Relaxed crystal structures

Pr4OsAg (F-43m), relaxed in r2SCAN+rVV10:
{"group": "F-43m", "cell": {"a": 13.94}, "sites": [["Pr", "16e", 0.0978, 0.0978, 0.0978], ["Pr", "24f", 0.3093, 0, 0], ["Pr", "24g", 0.5572, 0.25, 0.25], ["Os", "16e", 0.8879, 0.8879, 0.8879], ["Ag", "16e", 0.328, 0.328, 0.328]]}

La4RuAg (F-43m), relaxed in r2SCAN+rVV10:
{"group": "F-43m", "cell": {"a": 13.981}, "sites": [["La", "16e", 0.0988, 0.0988, 0.0988], ["La", "24f", 0.3089, 0, 0], ["La", "24g", 0.5606, 0.25, 0.25], ["Ru", "16e", 0.8865, 0.8865, 0.8865], ["Ag", "16e", 0.3277, 0.3277, 0.3277]]}

La4RuAg (F-43m), relaxed in r2SCAN:
{"group": "F-43m", "cell": {"a": 14.079}, "sites": [["La", "16e", 0.0982, 0.0982, 0.0982], ["La", "24f", 0.3091, 0, 0], ["La", "24g", 0.5612, 0.25, 0.25], ["Ru", "16e", 0.8862, 0.8862, 0.8862], ["Ag", "16e", 0.328, 0.328, 0.328]]}

Pr4RuHg (F-43m), relaxed in r2SCAN+rVV10:
{"group": "F-43m", "cell": {"a": 13.951}, "sites": [["Pr", "16e", 0.098, 0.098, 0.098], ["Pr", "24f", 0.3101, 0, 0], ["Pr", "24g", 0.5579, 0.25, 0.25], ["Ru", "16e", 0.8874, 0.8874, 0.8874], ["Hg", "16e", 0.3316, 0.3316, 0.3316]]}

Pr4RuAg (F-43m), relaxed in r2SCAN+rVV10:
{"group": "F-43m", "cell": {"a": 13.895}, "sites": [["Pr", "16e", 0.0987, 0.0987, 0.0987], ["Pr", "24f", 0.3106, 0, 0], ["Pr", "24g", 0.5588, 0.25, 0.25], ["Ru", "16e", 0.8878, 0.8878, 0.8878], ["Ag", "16e", 0.3284, 0.3284, 0.3284]]}

Er4PdHg (F-43m), relaxed in r2SCAN+rVV10:
{"group": "F-43m", "cell": {"a": 13.338}, "sites": [["Er", "16e", 0.1081, 0.1081, 0.1081], ["Er", "24f", 0.3146, 0, 0], ["Er", "24g", 0.5614, 0.25, 0.25], ["Pd", "16e", 0.8964, 0.8964, 0.8964], ["Hg", "16e", 0.3371, 0.3371, 0.3371]]}

Nd4RuAl (F-43m), relaxed in r2SCAN+rVV10:
{"group": "F-43m", "cell": {"a": 13.78}, "sites": [["Nd", "16e", 0.0992, 0.0992, 0.0992], ["Nd", "24f", 0.3106, 0, 0], ["Nd", "24g", 0.5548, 0.25, 0.25], ["Ru", "16e", 0.8873, 0.8873, 0.8873], ["Al", "16e", 0.3245, 0.3245, 0.3245]]}

Er4RuHg (F-43m), relaxed in r2SCAN+rVV10:
{"group": "F-43m", "cell": {"a": 13.233}, "sites": [["Er", "16e", 0.0998, 0.0998, 0.0998], ["Er", "24f", 0.3107, 0, 0], ["Er", "24g", 0.5596, 0.25, 0.25], ["Ru", "16e", 0.8901, 0.8901, 0.8901], ["Hg", "16e", 0.3333, 0.3333, 0.3333]]}

Pr4PdHg (F-43m), relaxed in r2SCAN+rVV10:
{"group": "F-43m", "cell": {"a": 14.094}, "sites": [["Pr", "16e", 0.1041, 0.1041, 0.1041], ["Pr", "24f", 0.3139, 0, 0], ["Pr", "24g", 0.5569, 0.25, 0.25], ["Pd", "16e", 0.8945, 0.8945, 0.8945], ["Hg", "16e", 0.3338, 0.3338, 0.3338]]}
